Relaxed structures: In0.0625Al0.9375N/Al0.0625Ga0.9375N on GaN(0001)

Each layer is strained to the substrate's lattice, and an alloy is one quasirandom cell.

A superlattice of the two layers (Al24Ga23InN48), relaxed in r2SCAN:
96
Lattice="6.364 0 0 -3.182 5.5114 0 0 0 30.4131" pbc="T T T"
N 0 1.837 0.684
N 3.182 1.835 0.68
N -1.589 4.594 0.68
N 1.589 4.594 0.68
Al 1.59 0.919 1.239
Al 4.774 0.919 1.24
Al 0 3.673 1.239
Al 3.182 3.674 1.228
N 1.589 0.92 3.134
N 4.775 0.92 3.134
N 0 3.671 3.134
N 3.182 3.674 3.115
Al 0 1.837 3.712
Al 3.182 1.843 3.689
Al -1.597 4.589 3.689
Al 1.596 4.589 3.689
N 0 1.837 5.62
N 3.182 1.848 5.576
N -1.6 4.587 5.576
N 1.6 4.587 5.576
Al 1.613 0.906 6.146
Al 4.751 0.906 6.146
Al 0 3.7 6.146
Al 3.182 3.674 6.174
N 1.719 0.844 8.024
N 4.644 0.844 8.024
N 0 3.823 8.024
N 3.182 3.674 8.096
In 0 1.837 8.682
Al 3.182 1.824 8.669
Al -1.58 4.599 8.669
Al 1.58 4.599 8.669
N 3.182 1.833 10.589
N -1.588 4.595 10.589
N 1.588 4.595 10.589
N 0 1.837 10.807
Al 1.61 0.908 11.222
Al 4.754 0.908 11.222
Al 0 3.696 11.222
Al 3.182 3.674 11.168
N 1.606 0.91 13.109
N 4.758 0.91 13.109
N 0 3.692 13.109
N 3.182 3.674 13.075
Al 0 1.837 13.636
Al 3.182 1.84 13.67
Al -1.593 4.592 13.67
Al 1.593 4.592 13.67
N 0 1.837 15.54
N 3.182 1.842 15.56
N -1.595 4.591 15.56
N 1.595 4.591 15.56
Ga 1.588 0.92 16.19
Ga 4.776 0.92 16.19
Ga 0 3.672 16.19
Ga 3.182 3.675 16.206
N 1.591 0.919 18.153
N 4.773 0.919 18.153
N 0 3.674 18.153
N 3.182 3.675 18.166
Ga 0 1.837 18.781
Ga 3.182 1.834 18.786
Ga -1.588 4.595 18.786
Ga 1.589 4.595 18.786
N 0 1.837 20.742
N 3.182 1.834 20.751
N -1.588 4.595 20.751
N 1.588 4.595 20.751
Ga 1.588 0.921 21.382
Ga 4.776 0.921 21.382
Ga 0 3.671 21.382
Ga 3.182 3.674 21.369
N 1.555 0.939 23.35
N 4.809 0.939 23.35
N 0 3.633 23.35
N 3.182 3.674 23.327
Al 0 1.837 23.952
Ga 3.182 1.836 23.953
Ga -1.59 4.593 23.953
Ga 1.59 4.593 23.953
N 0 1.837 25.857
N 3.182 1.837 25.914
N -1.591 4.593 25.914
N 1.591 4.593 25.914
Ga 1.584 0.922 26.528
Ga 4.78 0.922 26.528
Ga 0 3.667 26.528
Ga 3.182 3.674 26.539
N 1.588 0.92 28.492
N 4.776 0.92 28.492
N 0 3.671 28.492
N 3.182 3.674 28.5
Ga 0 1.837 29.13
Ga 3.182 1.835 29.124
Ga -1.589 4.594 29.124
Ga 1.589 4.594 29.124
